Relaxed surfaces of Nd3AlBr3 (Pm-3m)

Miller indices refer to the conventional cell with roughly a = 6.0 Å. A slab's termination, or an adsorbate's site, needn't be the most stable one. Unless it was free, the lattice is the bulk crystal's, which may come from another functional.

A (100) slab (2 Al, 6 Br and 6 Nd atoms), relaxed in RPBE with the first 7 atoms held:
14
Lattice="6.1179 0 0 0 6.1179 0 0 0 24.6968" pbc="T T F"
Br 0 0 6.208
Al 3.059 3.059 6.409
Nd 3.059 0 6.62
Nd 0 3.059 6.62
Br 3.059 0 9.569
Br 0 3.059 9.569
Nd 3.059 3.059 9.569
Br 0 0 12.583
Al 3.059 3.059 12.586
Nd 3.059 0 12.691
Nd 0 3.059 12.691
Nd 3.059 3.059 15.453
Br 3.059 0 15.777
Br 0 3.059 15.777

A (100) slab with H added as an adsorbate (2 Al, 6 Br, 1 H and 6 Nd atoms), relaxed in RPBE with the first 7 atoms held:
15
Lattice="6.1179 0 0 0 6.1179 0 0 0 24.6968" pbc="T T F"
Br 3.059 0 6.455
Br 0 3.059 6.455
Nd 3.059 3.059 6.73
Br 0 0 9.569
Nd 3.059 0 9.569
Nd 0 3.059 9.569
Al 3.059 3.059 9.569
Br 6.102 3.072 12.621
Br 3.072 6.102 12.621
Nd 3.033 3.033 12.674
Nd 2.981 0.118 15.57
Nd 0.118 2.981 15.57
Br 6.067 6.067 15.613
Al 3.177 3.177 15.863
H 2.046 2.046 16.665

A (100) slab with H added as an adsorbate (2 Al, 6 Br, 1 H and 6 Nd atoms), relaxed in RPBE with the first 7 atoms held:
15
Lattice="6.1179 0 0 0 6.1179 0 0 0 24.6968" pbc="T T F"
Br 0 0 6.208
Al 3.059 3.059 6.409
Nd 3.059 0 6.62
Nd 0 3.059 6.62
Br 3.059 0 9.569
Br 0 3.059 9.569
Nd 3.059 3.059 9.569
Br 0.03 6.088 12.392
Al 2.983 3.135 12.533
Nd 3.095 0.043 12.74
Nd 6.075 3.022 12.74
H 4.071 2.047 13.669
Nd 3.108 3.01 15.443
Br 0.04 3.18 15.832
Br 2.938 6.078 15.832

A (100) slab with H added as an adsorbate (2 Al, 6 Br, 1 H and 6 Nd atoms), relaxed in RPBE with the first 7 atoms held:
15
Lattice="6.1179 0 0 0 6.1179 0 0 0 24.6968" pbc="T T F"
Br 3.059 0 6.455
Br 0 3.059 6.455
Nd 3.059 3.059 6.73
Br 0 0 9.569
Nd 3.059 0 9.569
Nd 0 3.059 9.569
Al 3.059 3.059 9.569
Br 3.019 0 12.589
Br 0.029 3.059 12.64
Nd 3.108 3.059 12.701
Nd 2.95 0 15.498
Nd 6.055 3.059 15.607
Br 6.033 0 15.93
Al 3.014 3.059 15.854
H 4.314 3.059 17.046

A (100) slab (2 Al, 6 Br and 6 Nd atoms), relaxed in RPBE with the first 7 atoms held:
14
Lattice="6.1179 0 0 0 6.1179 0 0 0 24.6968" pbc="T T F"
Br 3.059 0 6.455
Br 0 3.059 6.455
Nd 3.059 3.059 6.73
Br 0 0 9.569
Nd 3.059 0 9.569
Nd 0 3.059 9.569
Al 3.059 3.059 9.569
Br 3.062 0.001 12.625
Br 0.001 3.062 12.625
Nd 3.059 3.059 12.665
Nd 3.061 0.002 15.582
Nd 0.002 3.061 15.582
Al 3.061 3.061 15.808
Br 0.003 0.003 15.975
